Relaxed structures: P-3c1 Mg4Ta2O9(0001) on F-43m InSb(111)A

3 cells of Mg4Ta2O9(0001) on 4 of InSb(111)A, with [10-10] along [10-1]; the film is strained by +3.8% and +3.8% in the plane and −1.8% along its normal. The learned potential PET-MAD placed the film on the substrate, for up to three pairs of terminations. DFT then relaxed up to 6 Å on each side of the interface, with the rest of the substrate held and the rest of the film rigid, and the same atoms of each slab alone.

The interface (24 In, 36 Mg, 81 O, 24 Sb and 18 Ta atoms), relaxed in r2SCAN+rVV10:
183
Lattice="9.2313 0 0 -4.6157 7.9946 0 0 0 57.6" pbc="T T F"
In 9.188 0.015 7.279
Sb -2.288 3.994 9.812
Sb 2.289 3.996 9.817
Sb 0.003 7.962 9.813
Sb 4.62 7.984 10.217
In 2.422 1.385 10.875
In 6.815 1.385 10.874
In 4.617 5.19 10.872
In -0.002 5.319 10.86
Sb 2.308 1.332 13.727
Sb 6.923 1.332 13.727
Sb 0 5.33 13.727
Sb 4.616 5.33 13.727
In 0 2.665 14.669
In 4.616 2.665 14.669
In -2.308 6.662 14.669
In 2.308 6.662 14.669
Sb 0 2.665 17.496
Sb 4.616 2.665 17.496
Sb -2.308 6.662 17.496
Sb 2.308 6.662 17.496
In 0 0 18.438
In 4.616 0 18.438
In -2.308 3.997 18.438
In 2.308 3.997 18.438
Sb 0 0 21.265
Sb 4.616 0 21.265
Sb -2.308 3.997 21.265
Sb 2.308 3.997 21.265
In 2.308 1.332 22.207
In 6.923 1.332 22.207
In 0 5.33 22.207
In 4.616 5.33 22.207
Sb 2.27 1.311 25.022
Sb 6.954 1.329 25.026
Sb -0.03 5.343 25.047
Sb 4.576 5.362 25.022
In 4.604 2.663 25.827
In 0.007 2.69 26.026
In -2.342 6.651 26.03
In 2.267 6.671 26.027
Sb 4.595 2.654 28.709
Sb 0.054 2.344 28.832
Sb -2.706 6.796 28.834
Sb 2.532 6.884 28.835
In -2.099 4.07 29.331
In -0.115 7.746 29.339
In 2.124 4.175 29.35
Mg 9.193 0.004 31.034
Mg 4.581 2.667 31.469
O 1.603 4.33 31.786
O -1.723 4.42 31.786
O 0.014 7.25 31.786
O 2.963 1.704 31.933
O 6.224 1.749 31.934
O 4.553 4.55 31.932
O -0.048 1.785 31.966
O -3.106 7.12 31.97
O 3.043 7.097 31.969
Mg -0.035 5.331 32.316
Ta 6.188 0.018 32.649
Ta 1.48 2.598 32.648
Ta 6.068 5.387 32.648
Mg 7.642 2.674 33.149
Mg 3.052 0.012 33.151
Mg 3.043 5.318 33.151
O 0.161 3.551 34.039
O -1.683 6.054 34.044
O 1.407 6.395 34.041
O 4.801 0.749 34.151
O 7.413 0.74 34.184
O 1.491 1.177 34.182
O 2.804 3.434 34.152
O 6.129 3.821 34.15
O 4.828 6.087 34.183
Mg 9.193 0.003 34.944
Mg 4.578 2.668 34.929
Mg -0.039 5.333 35.102
Ta 6.109 0.026 35.628
Ta 1.523 2.663 35.628
Ta 6.1 5.316 35.628
O 0.057 1.676 36.417
O 5.978 1.749 36.419
O 3.079 1.913 36.419
O 4.672 4.341 36.417
O 1.363 4.414 36.419
O -1.536 4.578 36.419
O 0.057 7.006 36.417
O -3.253 7.079 36.419
O 3.079 7.242 36.419
Mg 3.038 0.003 37.324
Mg 7.654 2.668 37.324
Mg 3.038 5.332 37.324
Mg 9.193 0.003 37.821
Mg 4.577 2.668 37.821
Mg -0.039 5.333 37.821
O 4.536 0.757 38.727
O 1.636 0.923 38.725
O 7.559 0.994 38.727
O -0.079 3.422 38.727
O 6.252 3.588 38.725
O 2.944 3.659 38.727
O 4.536 6.087 38.727
O -1.672 6.324 38.727
O 1.636 6.253 38.725
Ta 6.116 0.002 39.504
Ta 1.5 2.667 39.504
Ta 6.115 5.332 39.504
Mg 3.04 0.002 40.209
Mg 7.656 2.667 40.209
Mg 3.04 5.332 40.209
O 6.123 1.512 41.001
O 0.19 1.919 41.002
O 2.803 1.907 41.002
O 1.507 4.177 41.001
O -1.813 4.572 41.002
O 4.806 4.583 41.002
O -3.108 6.842 41.001
O 0.19 7.248 41.002
O 2.803 7.237 41.002
Mg 9.194 0.004 41.79
Mg 4.578 2.668 41.79
Mg -0.037 5.333 41.79
Ta 6.117 0.003 42.496
Ta 1.502 2.668 42.496
Ta 6.117 5.332 42.496
O 7.701 0.746 43.276
O 1.351 0.925 43.276
O 4.681 1.004 43.273
O 3.086 3.411 43.276
O 5.967 3.59 43.276
O 0.065 3.669 43.273
O -1.53 6.076 43.276
O 1.351 6.255 43.276
O 4.681 6.334 43.273
Mg 3.04 0.002 44.178
Mg 7.655 2.667 44.178
Mg 3.04 5.332 44.178
Mg 9.194 0.003 44.676
Mg 4.578 2.668 44.676
Mg -0.038 5.333 44.676
O 2.936 1.668 45.579
O 6.265 1.747 45.581
O -0.084 1.924 45.583
O -1.68 4.332 45.579
O 1.649 4.412 45.581
O 4.531 4.589 45.583
O 2.936 6.997 45.579
O -2.967 7.077 45.581
O -0.084 7.253 45.583
Ta 6.117 0.003 46.375
Ta 1.502 2.668 46.375
Ta 6.118 5.333 46.375
Mg 3.039 0.002 47.004
Mg 7.655 2.667 47.004
Mg 3.039 5.332 47.004
O 4.786 0.754 47.864
O 7.434 0.776 47.86
O 1.513 1.137 47.861
O 0.171 3.419 47.864
O 2.818 3.441 47.86
O 6.128 3.802 47.861
O -1.798 6.106 47.86
O 4.786 6.084 47.864
O 1.513 6.467 47.861
Mg 4.58 2.664 48.815
Mg -0.036 5.329 48.815
Mg 4.58 7.993 48.815
Ta 6.119 0 49.345
Ta 1.503 2.665 49.345
Ta 6.119 5.33 49.345
O 0.062 1.717 50.117
O 6.02 1.72 50.116
O 3.042 1.893 50.118
O 1.404 4.385 50.116
O 4.678 4.382 50.117
O -1.573 4.557 50.118
O -3.211 7.049 50.116
O 0.062 7.047 50.117
O 3.042 7.222 50.118
Mg 3.042 -0.001 50.356
Mg 7.658 2.664 50.356
Mg 3.042 5.329 50.356

The strained slab of P-3c1 Mg4Ta2O9(0001) alone (36 Mg, 81 O and 18 Ta atoms), relaxed in r2SCAN+rVV10:
135
Lattice="9.2313 0 0 -4.6157 7.9946 0 0 0 32" pbc="T T F"
Mg 9.187 0.002 6.686
Mg 4.572 2.667 6.686
Mg -0.044 5.332 6.686
O 2.932 1.723 6.875
O 6.209 1.719 6.875
O -0.042 1.894 6.875
O -1.684 4.388 6.875
O 1.594 4.384 6.875
O 4.574 4.559 6.875
O -3.022 7.049 6.875
O 2.932 7.053 6.875
O -0.042 7.224 6.875
Ta 6.11 0.002 7.651
Ta 1.494 2.667 7.651
Ta 6.11 5.332 7.651
Mg 3.033 0.002 8.156
Mg 7.649 2.667 8.156
Mg 3.033 5.332 8.156
O 4.795 0.782 9.132
O 7.444 0.751 9.132
O 1.477 1.137 9.131
O 0.179 3.447 9.132
O 2.829 3.416 9.132
O 6.092 3.802 9.131
O -1.787 6.081 9.132
O 4.795 6.112 9.132
O 1.477 6.467 9.131
Mg 9.188 0.002 9.997
Mg 4.572 2.667 9.997
Mg -0.043 5.331 9.997
Ta 6.111 0.002 10.623
Ta 1.496 2.667 10.623
Ta 6.111 5.331 10.623
O 0.052 1.675 11.412
O 5.974 1.747 11.414
O 3.075 1.911 11.415
O 4.668 4.34 11.412
O 1.358 4.412 11.414
O -1.541 4.576 11.415
O 0.052 7.004 11.412
O -3.258 7.077 11.414
O 3.075 7.241 11.415
Mg 3.034 0.001 12.32
Mg 7.649 2.666 12.32
Mg 3.034 5.331 12.32
Mg 9.188 0.001 12.817
Mg 4.572 2.666 12.817
Mg -0.043 5.331 12.817
O 4.532 0.755 13.723
O 1.632 0.922 13.72
O 7.555 0.992 13.723
O -0.084 3.42 13.723
O 6.247 3.587 13.72
O 2.939 3.657 13.723
O 4.532 6.085 13.723
O -1.677 6.322 13.723
O 1.632 6.251 13.72
Ta 6.111 0.001 14.5
Ta 1.495 2.666 14.5
Ta 6.111 5.33 14.5
Mg 3.035 0.001 15.205
Mg 7.651 2.665 15.205
Mg 3.035 5.33 15.205
O 6.118 1.51 15.997
O 0.186 1.917 15.998
O 2.799 1.905 15.998
O 1.503 4.175 15.997
O -1.817 4.57 15.998
O 4.802 4.582 15.998
O -3.113 6.84 15.997
O 0.186 7.247 15.998
O 2.799 7.235 15.998
Mg 9.189 0.002 16.786
Mg 4.574 2.667 16.786
Mg -0.042 5.332 16.786
Ta 6.113 0.001 17.492
Ta 1.497 2.666 17.492
Ta 6.113 5.331 17.492
O 7.697 0.745 18.271
O 1.347 0.924 18.272
O 4.676 1.003 18.269
O 3.081 3.41 18.271
O 5.963 3.588 18.272
O 0.06 3.667 18.269
O -1.535 6.074 18.271
O 1.347 6.253 18.272
O 4.676 6.332 18.269
Mg 3.035 0 19.174
Mg 7.651 2.665 19.174
Mg 3.035 5.33 19.174
Mg 9.189 0.002 19.672
Mg 4.573 2.667 19.672
Mg -0.042 5.331 19.672
O 2.931 1.666 20.574
O 6.26 1.745 20.576
O -0.089 1.922 20.579
O -1.684 4.331 20.574
O 1.644 4.41 20.576
O 4.527 4.587 20.579
O 2.931 6.996 20.574
O -2.971 7.075 20.576
O -0.089 7.252 20.579
Ta 6.113 0.002 21.37
Ta 1.497 2.667 21.37
Ta 6.113 5.331 21.37
Mg 3.035 0 22
Mg 7.651 2.665 22
Mg 3.035 5.33 22
O 4.782 0.753 22.86
O 7.429 0.774 22.856
O 1.508 1.136 22.857
O 0.166 3.418 22.86
O 2.813 3.439 22.856
O 6.124 3.801 22.857
O -1.802 6.104 22.856
O 4.782 6.082 22.86
O 1.508 6.465 22.857
Mg 4.575 2.662 23.81
Mg -0.04 5.327 23.81
Mg 4.575 7.992 23.81
Ta 1.499 2.663 24.341
Ta 6.114 5.328 24.341
Ta 1.499 7.993 24.341
O 0.058 1.716 25.112
O 6.015 1.718 25.111
O 3.038 1.891 25.113
O 1.4 4.383 25.111
O 4.673 4.381 25.112
O -1.578 4.556 25.113
O -3.216 7.048 25.111
O 0.058 7.045 25.112
O 3.038 7.221 25.113
Mg 7.653 2.663 25.352
Mg 3.038 5.327 25.352
Mg -1.578 7.992 25.352

The interface (24 In, 36 Mg, 81 O, 24 Sb and 18 Ta atoms), relaxed in r2SCAN+rVV10:
183
Lattice="9.2313 0 0 -4.6157 7.9946 0 0 0 56" pbc="T T F"
Sb 4.703 0.044 6.606
Sb 9.156 0.042 6.61
Sb 6.927 3.902 6.608
In 2.316 0.722 7.898
In 6.93 1.331 7.904
In -0.515 5.628 7.893
In 5.147 5.63 7.9
Sb 2.31 1.347 10.654
Sb 6.924 1.331 10.718
Sb 0.013 5.321 10.654
Sb 4.603 5.32 10.655
In 0 2.665 11.612
In 4.616 2.665 11.612
In -2.308 6.662 11.612
In 2.308 6.662 11.612
Sb 0 2.665 14.439
Sb 4.616 2.665 14.439
Sb -2.308 6.662 14.439
Sb 2.308 6.662 14.439
In 0 0 15.381
In 4.616 0 15.381
In -2.308 3.997 15.381
In 2.308 3.997 15.381
Sb 0 0 18.207
Sb 4.616 0 18.207
Sb -2.308 3.997 18.207
Sb 2.308 3.997 18.207
In 2.308 1.332 19.149
In 6.923 1.332 19.149
In 0 5.33 19.149
In 4.616 5.33 19.149
Sb 2.308 1.332 21.976
Sb 6.923 1.332 21.976
Sb 0 5.33 21.976
Sb 4.616 5.33 21.976
In -0.003 2.68 22.718
In -2.318 6.659 22.945
In 2.318 6.654 22.945
In 4.611 2.676 23.093
Sb 0.029 2.389 25.488
Sb -2.054 6.637 25.779
Sb 2.001 6.664 25.773
Sb 4.589 2.536 26.021
In 4.589 7.626 26.015
In -2.199 3.927 26.534
In 2.184 3.981 26.654
In -0.036 7.984 27.563
Sb -0.028 3.371 28.426
Mg 0.268 6.956 30.348
Mg 0.293 1.516 30.51
Mg 4.917 4.256 30.687
O 1.947 0.636 30.849
O 3.25 3.341 30.833
O 6.557 3.299 30.833
O 0.276 3.482 30.806
O 1.877 5.987 30.835
O 4.918 6.155 30.836
O 7.871 0.626 30.867
O 4.896 0.815 30.893
O -1.322 5.975 30.86
Ta 6.441 1.583 31.635
Ta 1.839 4.297 31.639
Ta -2.765 6.915 31.624
Mg 3.356 1.594 32.129
Mg 3.369 6.941 32.127
Mg -1.268 4.26 32.158
O 6.429 0.078 33.127
O 5.111 2.389 33.099
O 7.76 2.36 33.112
O 1.79 2.742 33.092
O 0.498 5.018 33.11
O 3.147 5.021 33.086
O -2.82 5.386 33.099
O -4.116 7.694 33.102
O -1.485 7.677 33.122
Mg 0.268 1.588 33.944
Mg 0.27 6.929 33.933
Mg 4.892 4.261 33.979
Ta 6.421 1.594 34.601
Ta 1.795 4.257 34.606
Ta -2.811 6.932 34.599
O 4.976 0.606 35.386
O 1.666 0.678 35.388
O 7.998 0.842 35.389
O 0.36 3.271 35.386
O 6.281 3.343 35.388
O 3.382 3.507 35.389
O 4.976 5.936 35.386
O 1.666 6.008 35.388
O -1.233 6.172 35.389
Mg 3.341 1.597 36.294
Mg -1.274 4.262 36.294
Mg 3.341 6.927 36.294
Mg 0.264 1.598 36.79
Mg 4.88 4.263 36.79
Mg 0.264 6.927 36.79
O 4.839 2.352 37.697
O 1.939 2.518 37.694
O -1.369 2.588 37.697
O 0.224 5.016 37.697
O -2.677 5.183 37.694
O 3.247 5.253 37.697
O -4.392 7.681 37.697
O 1.939 7.848 37.694
O -1.369 7.918 37.697
Ta 6.418 1.597 38.474
Ta 1.803 4.262 38.474
Ta -2.813 6.927 38.474
Mg 3.343 1.597 39.179
Mg -1.273 4.262 39.179
Mg 3.343 6.926 39.179
O 1.81 0.442 39.97
O 5.109 0.848 39.971
O 7.722 0.837 39.971
O 6.426 3.107 39.97
O 0.493 3.513 39.971
O 3.106 3.502 39.971
O 1.81 5.771 39.97
O -1.51 6.166 39.971
O 5.109 6.178 39.971
Mg 0.266 1.598 40.76
Mg 4.881 4.263 40.76
Mg 0.266 6.928 40.76
Ta 6.42 1.597 41.466
Ta 1.805 4.262 41.466
Ta -2.811 6.927 41.466
O -1.227 2.341 42.245
O 1.654 2.52 42.245
O 4.984 2.599 42.243
O 3.389 5.006 42.245
O -2.961 5.185 42.245
O 0.368 5.264 42.243
O -1.227 7.671 42.245
O 1.654 7.85 42.245
O -4.248 7.928 42.243
Mg 3.343 1.597 43.148
Mg -1.273 4.261 43.148
Mg 3.343 6.926 43.148
Mg 0.265 1.598 43.645
Mg 4.881 4.263 43.645
Mg 0.265 6.928 43.645
O 7.854 0.598 44.548
O 1.952 0.676 44.55
O 3.239 3.262 44.548
O 6.568 3.341 44.55
O -1.377 5.927 44.548
O 1.952 6.006 44.55
O 4.834 0.854 44.553
O 0.219 3.518 44.553
O 4.834 6.183 44.553
Ta 6.42 1.598 45.344
Ta 1.805 4.263 45.344
Ta -2.811 6.928 45.344
Mg 3.343 1.596 45.974
Mg -1.273 4.261 45.974
Mg 3.343 6.926 45.974
O 6.432 0.067 46.831
O 5.089 2.349 46.834
O 7.737 2.37 46.829
O 1.816 2.732 46.831
O 0.474 5.014 46.834
O 3.121 5.035 46.829
O -2.8 5.397 46.831
O -4.142 7.679 46.834
O -1.495 7.7 46.829
Mg 0.267 1.593 47.784
Mg 4.883 4.258 47.784
Mg 0.267 6.923 47.784
Ta 6.422 1.595 48.314
Ta 1.806 4.26 48.314
Ta -2.81 6.924 48.314
O 1.707 0.649 49.085
O 4.981 0.647 49.086
O 7.961 0.822 49.087
O 0.365 3.312 49.086
O 6.323 3.314 49.085
O 3.345 3.487 49.087
O 1.707 5.979 49.085
O 4.981 5.977 49.086
O -1.27 6.152 49.087
Mg 3.345 1.594 49.326
Mg -1.271 4.259 49.326
Mg 3.345 6.924 49.326
